Relaxed surfaces of K2Hf3O8 (Pmmn)

Miller indices refer to the conventional cell with roughly a = 4.0 Å, b = 17.4 Å, c = 12.5 Å. A slab's termination, or an adsorbate's site, needn't be the most stable one. Unless it was free, the lattice is the bulk crystal's, which may come from another functional.

A (001) slab (12 Hf, 8 K and 32 O atoms), relaxed in r2SCAN:
52
Lattice="4.0434 0 0 0 17.161 0 0 0 27.3605" pbc="T T F"
K 1.011 4.29 7.409
O 3.033 2.727 7.862
O 3.033 5.854 7.862
O 3.033 1.263 8.083
O 3.033 7.318 8.083
K 1.011 8.874 8.757
K 1.011 16.868 8.757
Hf 3.033 2.301 9.873
Hf 3.033 6.28 9.873
O 3.033 4.29 10.137
O 1.011 2.147 10.407
O 1.011 6.433 10.407
O 3.033 8.65 10.379
O 3.033 17.091 10.379
O 3.033 1.993 12.259
O 3.033 6.588 12.259
Hf 3.033 8.865 12.265
Hf 3.033 16.877 12.265
Hf 1.011 2.372 12.537
Hf 1.011 6.209 12.537
K 1.011 12.871 12.562
O 1.011 0.142 12.733
O 1.011 8.439 12.733
O 1.011 4.29 12.793
O 3.033 10.779 12.768
O 3.033 14.963 12.768
O 1.011 2.198 14.592
O 1.011 6.382 14.592
O 3.033 8.722 14.627
O 3.033 12.871 14.567
O 3.033 17.019 14.627
K 3.033 4.29 14.798
Hf 3.033 10.952 14.824
Hf 3.033 14.79 14.824
Hf 1.011 0.284 15.095
Hf 1.011 8.296 15.095
O 1.011 10.573 15.101
O 1.011 15.168 15.101
O 1.011 0.07 16.982
O 1.011 8.511 16.982
O 3.033 10.728 16.953
O 3.033 15.014 16.953
O 1.011 12.871 17.224
Hf 1.011 10.881 17.488
Hf 1.011 14.86 17.488
K 3.033 0.293 18.604
K 3.033 8.287 18.604
O 1.011 9.843 19.277
O 1.011 15.898 19.277
O 1.011 11.307 19.499
O 1.011 14.434 19.499
K 3.033 12.871 19.951
